Relaxed crystal structures

PdScAlTe5 (P4/nmm), relaxed in r2SCAN+rVV10:
{"group": "P4/nmm", "origin": 2, "cell": {"a": 5.676, "c": 13.064}, "sites": [["Pd", "2c", 0.25, 0.25, 0.2361], ["Sc", "2c", 0.25, 0.25, 0.4309], ["Al", "2a", 0.75, 0.25, 0], ["Te", "2b", 0.75, 0.25, 0.5], ["Te", "2c", 0.25, 0.25, 0.0165], ["Te", "2c", 0.25, 0.25, 0.7244], ["Te", "4f", 0.75, 0.25, 0.22]]}

PdScAlTe5 (P3m1), relaxed in r2SCAN+rVV10:
{"group": "P3m1", "cell": {"a": 4.09, "c": 16.046}, "sites": [["Pd", "1a", 0, 0, 0], ["Te", "1c", "2/3", "1/3", 0.083], ["Te", "1b", "1/3", "2/3", 0.268], ["Sc", "1a", 0, 0, 0.3665], ["Te", "1c", "2/3", "1/3", 0.4766], ["Al", "1c", "2/3", "1/3", 0.6353], ["Te", "1a", 0, 0, 0.7113], ["Te", "1b", "1/3", "2/3", 0.9169]]}

PdScAlTe5 (R-3m), no spin, relaxed in r2SCAN+rVV10:
{"group": "R-3m", "cell": {"a": 4.112, "c": 94.578}, "sites": [["Te", "6c", 0, 0, 0.3463], ["Pd", "6c", 0, 0, 0.0268], ["Te", "6c", 0, 0, 0.7075], ["Te", "6c", 0, 0, 0.4064], ["Sc", "6c", 0, 0, 0.0895], ["Te", "6c", 0, 0, 0.7749], ["Al", "6c", 0, 0, 0.8017], ["Te", "6c", 0, 0, 0.1479]]}

PdScAlTe5 (P-1), relaxed in r2SCAN+rVV10:
{"group": "P-1", "cell": {"a": 7.125, "b": 10.77, "c": 7.939, "alpha": 53.43, "beta": 73.11, "gamma": 70.2}, "sites": [["Sc", "2i", 0.7852, 0.4201, -0.0234], ["Pd", "2i", 0.6033, 0.8063, -0.005], ["Al", "2i", 0.9603, 0.875, 0.3124], ["Te", "2i", 0.3427, 0.8944, 0.2486], ["Te", "2i", 0.0938, 0.2765, 0.2571], ["Te", "2i", 0.5187, 0.509, 0.2526], ["Te", "2i", 0.6671, 0.1186, 0.2458], ["Te", "2i", 0.8819, 0.6775, 0.2671]]}

PdScAlTe5 (C2/m), no spin, relaxed in r2SCAN+rVV10:
{"group": "C2/m", "cell": {"a": 34.734, "b": 4.132, "c": 8.189, "beta": 128.04}, "sites": [["Sc", "4i", 0.6117, 0, 0.0451], ["Pd", "4i", 0.2037, 0, 0.0178], ["Al", "4i", 0.0537, 0, 0.3638], ["Te", "4i", 0.1215, 0, 0.3185], ["Te", "4i", 0.7159, 0, 0.2701], ["Te", "4i", 0.2977, 0, 0.1962], ["Te", "4i", 0.8961, 0, 0.2233], ["Te", "4i", 0.497, 0, 0.2365]]}

PdScAlTe5 (C2/m), relaxed in r2SCAN+rVV10:
{"group": "C2/m", "cell": {"a": 7.078, "b": 12.288, "c": 31.936, "beta": 94.25}, "sites": [["Sc", "4g", 0, 0.3345, 0], ["Te", "4i", 0.6866, 0, 0.0523], ["Te", "8j", 0.6819, 0.3322, 0.0529], ["Sc", "8j", 0.3649, 0.3335, 0.1066], ["Te", "4i", 0.0678, 0, 0.1548], ["Te", "8j", 0.0385, 0.3426, 0.1548], ["Al", "4i", 0.0716, 0, 0.2341], ["Al", "8j", 0.0791, 0.3307, 0.2341], ["Te", "4i", 0.4227, 0, 0.2717], ["Te", "8j", 0.4233, 0.3334, 0.2736], ["Te", "4i", 0.7921, 0, 0.3774], ["Te", "8j", 0.7926, 0.3334, 0.3774], ["Pd", "4i", 0.4731, 0, 0.42], ["Pd", "8j", 0.473, 0.3333, 0.4199], ["Te", "4i", 0.1532, 0, 0.4615], ["Te", "8j", 0.1533, 0.3333, 0.4615]]}

PdScAlTe5 (P-3m1), relaxed in r2SCAN+rVV10:
{"group": "P-3m1", "cell": {"a": 4.114, "c": 31.492}, "sites": [["Te", "2d", "1/3", "2/3", 0.0391], ["Pd", "2c", 0, 0, 0.0806], ["Te", "2d", "2/3", "1/3", 0.1227], ["Te", "2d", "1/3", "2/3", 0.2195], ["Sc", "2c", 0, 0, 0.269], ["Te", "2d", "2/3", "1/3", 0.325], ["Al", "2d", "2/3", "1/3", 0.4054], ["Te", "2d", "1/3", "2/3", 0.4438]]}

PdScAlTe5 (P-3m1), relaxed in r2SCAN+rVV10:
{"group": "P-3m1", "cell": {"a": 4.12, "c": 154.77}, "sites": [["Te", "2d", "1/3", "2/3", 0.0078], ["Pd", "2c", 0, 0, 0.0164], ["Te", "2d", "2/3", "1/3", 0.025], ["Te", "2d", "1/3", "2/3", 0.0404], ["Pd", "2c", 0, 0, 0.0491], ["Te", "2d", "2/3", "1/3", 0.0577], ["Te", "2d", "1/3", "2/3", 0.0731], ["Pd", "2c", 0, 0, 0.0817], ["Te", "2d", "2/3", "1/3", 0.0904], ["Te", "2d", "1/3", "2/3", 0.1057], ["Pd", "2c", 0, 0, 0.1144], ["Te", "2d", "2/3", "1/3", 0.1229], ["Te", "2d", "1/3", "2/3", 0.1386], ["Pd", "2c", 0, 0, 0.1471], ["Te", "2d", "2/3", "1/3", 0.1556], ["Te", "2d", "1/3", "2/3", 0.1747], ["Sc", "2c", 0, 0, 0.1848], ["Te", "2d", "2/3", "1/3", 0.1961], ["Al", "2d", "2/3", "1/3", 0.2126], ["Te", "2d", "1/3", "2/3", 0.2203], ["Te", "2d", "2/3", "1/3", 0.2418], ["Sc", "2c", 0, 0, 0.2518], ["Te", "2d", "1/3", "2/3", 0.2632], ["Al", "2d", "1/3", "2/3", 0.2796], ["Te", "2d", "2/3", "1/3", 0.2874], ["Te", "2d", "1/3", "2/3", 0.3089], ["Sc", "2c", 0, 0, 0.3189], ["Te", "2d", "2/3", "1/3", 0.3303], ["Al", "2d", "2/3", "1/3", 0.3467], ["Te", "2d", "1/3", "2/3", 0.3544], ["Te", "2d", "2/3", "1/3", 0.376], ["Sc", "2c", 0, 0, 0.386], ["Te", "2d", "1/3", "2/3", 0.3974], ["Al", "2d", "1/3", "2/3", 0.4138], ["Te", "2d", "2/3", "1/3", 0.4215], ["Te", "2d", "1/3", "2/3", 0.4431], ["Sc", "2c", 0, 0, 0.4531], ["Te", "2d", "2/3", "1/3", 0.4645], ["Al", "2d", "2/3", "1/3", 0.4809], ["Te", "2d", "1/3", "2/3", 0.4886]]}

PdScAlTe5 (P3m1), no spin, relaxed in r2SCAN+rVV10:
{"group": "P3m1", "cell": {"a": 4.11, "c": 31.575}, "sites": [["Te", "1b", "1/3", "2/3", 0], ["Pd", "1a", 0, 0, 0.0423], ["Te", "1c", "2/3", "1/3", 0.0842], ["Te", "1b", "1/3", "2/3", 0.1614], ["Pd", "1a", 0, 0, 0.203], ["Te", "1c", "2/3", "1/3", 0.245], ["Te", "1b", "1/3", "2/3", 0.3396], ["Sc", "1a", 0, 0, 0.3893], ["Te", "1c", "2/3", "1/3", 0.4449], ["Al", "1c", "2/3", "1/3", 0.5254], ["Te", "1b", "1/3", "2/3", 0.5635], ["Te", "1c", "2/3", "1/3", 0.6693], ["Sc", "1a", 0, 0, 0.7186], ["Te", "1b", "1/3", "2/3", 0.7744], ["Al", "1b", "1/3", "2/3", 0.8549], ["Te", "1c", "2/3", "1/3", 0.8931]]}

PdScAlTe5 (P2/m), relaxed in r2SCAN+rVV10:
{"group": "P2/m", "cell": {"a": 17.844, "b": 4.11, "c": 8.202, "beta": 126.72}, "sites": [["Sc", "2n", 0.2144, 0.5, 0.0323], ["Pd", "2m", 0.3707, 0, 0.0112], ["Al", "2m", 0.1031, 0, 0.3517], ["Te", "2m", 0.2383, 0, 0.3157], ["Te", "2n", 0.4181, 0.5, 0.2603], ["Te", "2n", 0.4022, 0.5, 0.8541], ["Te", "2m", 0.1813, 0, 0.7493], ["Te", "2n", 0.9927, 0.5, 0.221]]}

PdScAlTe5 (P3m1), relaxed in r2SCAN+rVV10:
{"group": "P3m1", "cell": {"a": 4.12, "c": 154.829}, "sites": [["Te", "1b", "1/3", "2/3", 0.9914], ["Pd", "1a", 0, 0, -0.0001], ["Te", "1c", "2/3", "1/3", 0.0085], ["Te", "1b", "1/3", "2/3", 0.0239], ["Pd", "1a", 0, 0, 0.0325], ["Te", "1c", "2/3", "1/3", 0.0412], ["Te", "1b", "1/3", "2/3", 0.0564], ["Pd", "1a", 0, 0, 0.0651], ["Te", "1c", "2/3", "1/3", 0.0737], ["Te", "1b", "1/3", "2/3", 0.0891], ["Pd", "1a", 0, 0, 0.0977], ["Te", "1c", "2/3", "1/3", 0.1064], ["Te", "1b", "1/3", "2/3", 0.1218], ["Pd", "1a", 0, 0, 0.1304], ["Te", "1c", "2/3", "1/3", 0.139], ["Te", "1b", "1/3", "2/3", 0.1545], ["Pd", "1a", 0, 0, 0.1632], ["Te", "1c", "2/3", "1/3", 0.1718], ["Te", "1b", "1/3", "2/3", 0.1872], ["Pd", "1a", 0, 0, 0.1958], ["Te", "1c", "2/3", "1/3", 0.2045], ["Te", "1b", "1/3", "2/3", 0.2198], ["Pd", "1a", 0, 0, 0.2285], ["Te", "1c", "2/3", "1/3", 0.2371], ["Te", "1b", "1/3", "2/3", 0.2525], ["Pd", "1a", 0, 0, 0.2611], ["Te", "1c", "2/3", "1/3", 0.2697], ["Te", "1b", "1/3", "2/3", 0.2854], ["Pd", "1a", 0, 0, 0.2939], ["Te", "1c", "2/3", "1/3", 0.3023], ["Te", "1b", "1/3", "2/3", 0.3214], ["Sc", "1a", 0, 0, 0.3315], ["Te", "1c", "2/3", "1/3", 0.3428], ["Al", "1c", "2/3", "1/3", 0.3593], ["Te", "1b", "1/3", "2/3", 0.367], ["Te", "1c", "2/3", "1/3", 0.3884], ["Sc", "1a", 0, 0, 0.3985], ["Te", "1b", "1/3", "2/3", 0.4098], ["Al", "1b", "1/3", "2/3", 0.4263], ["Te", "1c", "2/3", "1/3", 0.434], ["Te", "1b", "1/3", "2/3", 0.4555], ["Sc", "1a", 0, 0, 0.4655], ["Te", "1c", "2/3", "1/3", 0.4769], ["Al", "1c", "2/3", "1/3", 0.4933], ["Te", "1b", "1/3", "2/3", 0.501], ["Te", "1c", "2/3", "1/3", 0.5225], ["Sc", "1a", 0, 0, 0.5325], ["Te", "1b", "1/3", "2/3", 0.5439], ["Al", "1b", "1/3", "2/3", 0.5603], ["Te", "1c", "2/3", "1/3", 0.568], ["Te", "1b", "1/3", "2/3", 0.5895], ["Sc", "1a", 0, 0, 0.5995], ["Te", "1c", "2/3", "1/3", 0.6109], ["Al", "1c", "2/3", "1/3", 0.6273], ["Te", "1b", "1/3", "2/3", 0.635], ["Te", "1c", "2/3", "1/3", 0.6565], ["Sc", "1a", 0, 0, 0.6666], ["Te", "1b", "1/3", "2/3", 0.6779], ["Al", "1b", "1/3", "2/3", 0.6943], ["Te", "1c", "2/3", "1/3", 0.7021], ["Te", "1b", "1/3", "2/3", 0.7235], ["Sc", "1a", 0, 0, 0.7336], ["Te", "1c", "2/3", "1/3", 0.7449], ["Al", "1c", "2/3", "1/3", 0.7614], ["Te", "1b", "1/3", "2/3", 0.7691], ["Te", "1c", "2/3", "1/3", 0.7905], ["Sc", "1a", 0, 0, 0.8006], ["Te", "1b", "1/3", "2/3", 0.8119], ["Al", "1b", "1/3", "2/3", 0.8284], ["Te", "1c", "2/3", "1/3", 0.8361], ["Te", "1b", "1/3", "2/3", 0.8575], ["Sc", "1a", 0, 0, 0.8676], ["Te", "1c", "2/3", "1/3", 0.8789], ["Al", "1c", "2/3", "1/3", 0.8954], ["Te", "1b", "1/3", "2/3", 0.9031], ["Te", "1c", "2/3", "1/3", 0.9246], ["Sc", "1a", 0, 0, 0.9346], ["Te", "1b", "1/3", "2/3", 0.946], ["Al", "1b", "1/3", "2/3", 0.9624], ["Te", "1c", "2/3", "1/3", 0.9701]]}

PdScAlTe5 (P3m1), relaxed in r2SCAN+rVV10:
{"group": "P3m1", "cell": {"a": 4.119, "c": 46.65}, "sites": [["Pd", "1a", 0, 0, 0], ["Pd", "1a", 0, 0, 0.1087], ["Pd", "1a", 0, 0, 0.2175], ["Sc", "1a", 0, 0, 0.3423], ["Sc", "1b", "1/3", "2/3", 0.5634], ["Sc", "1c", "2/3", "1/3", 0.7848], ["Al", "1a", 0, 0, 0.877], ["Al", "1b", "1/3", "2/3", 0.4343], ["Al", "1c", "2/3", "1/3", 0.6556], ["Te", "1a", 0, 0, 0.53], ["Te", "1a", 0, 0, 0.6812], ["Te", "1a", 0, 0, 0.8224], ["Te", "1b", "1/3", "2/3", 0.0287], ["Te", "1b", "1/3", "2/3", 0.1373], ["Te", "1b", "1/3", "2/3", 0.2454], ["Te", "1b", "1/3", "2/3", 0.3797], ["Te", "1b", "1/3", "2/3", 0.7514], ["Te", "1b", "1/3", "2/3", 0.9027], ["Te", "1c", "2/3", "1/3", 0.0799], ["Te", "1c", "2/3", "1/3", 0.1891], ["Te", "1c", "2/3", "1/3", 0.3086], ["Te", "1c", "2/3", "1/3", 0.4599], ["Te", "1c", "2/3", "1/3", 0.601], ["Te", "1c", "2/3", "1/3", 0.9719]]}

PdScAlTe5 (C2/m), no spin, relaxed in r2SCAN+rVV10:
{"group": "C2/m", "cell": {"a": 130.986, "b": 4.106, "c": 6.928, "beta": 93.44}, "sites": [["Sc", "4i", 0.0279, 0, 0.0403], ["Sc", "4i", 0.5562, 0, 0.5723], ["Al", "4i", 0.0642, 0, 0.1693], ["Al", "4i", 0.5199, 0, 0.619], ["Te", "4i", 0.0101, 0, 0.7583], ["Te", "4i", 0.0461, 0, 0.32], ["Te", "4i", 0.0663, 0, 0.8009], ["Te", "4i", 0.574, 0, 0.331], ["Te", "4i", 0.538, 0, 0.8108], ["Te", "4i", 0.5178, 0, 0.2458], ["Sc", "4i", 0.612, 0, 0.6188], ["Sc", "4i", 0.1403, 0, 0.1501], ["Al", "4i", 0.648, 0, 0.5784], ["Al", "4i", 0.104, 0, 0.0224], ["Te", "4i", 0.5942, 0, 0.8607], ["Te", "4i", 0.6301, 0, 0.3807], ["Te", "4i", 0.6508, 0, 0.9505], ["Te", "4i", 0.1578, 0, 0.4367], ["Te", "4i", 0.1221, 0, 0.8714], ["Te", "4i", 0.1019, 0, 0.3907], ["Te", "4i", 0.6806, 0, 0.3177], ["Te", "4i", 0.1802, 0, 0.8294], ["Pd", "4i", 0.6905, 0, 0.6722], ["Pd", "4i", 0.191, 0, 0.1714], ["Te", "4i", 0.7012, 0, 0.0175], ["Te", "4i", 0.201, 0, 0.5219], ["Te", "4i", 0.7198, 0, 0.3762], ["Te", "4i", 0.2199, 0, 0.8756], ["Pd", "4i", 0.7303, 0, 0.7241], ["Pd", "4i", 0.2302, 0, 0.2243], ["Te", "4i", 0.7408, 0, 0.0729], ["Te", "4i", 0.2408, 0, 0.5724]]}
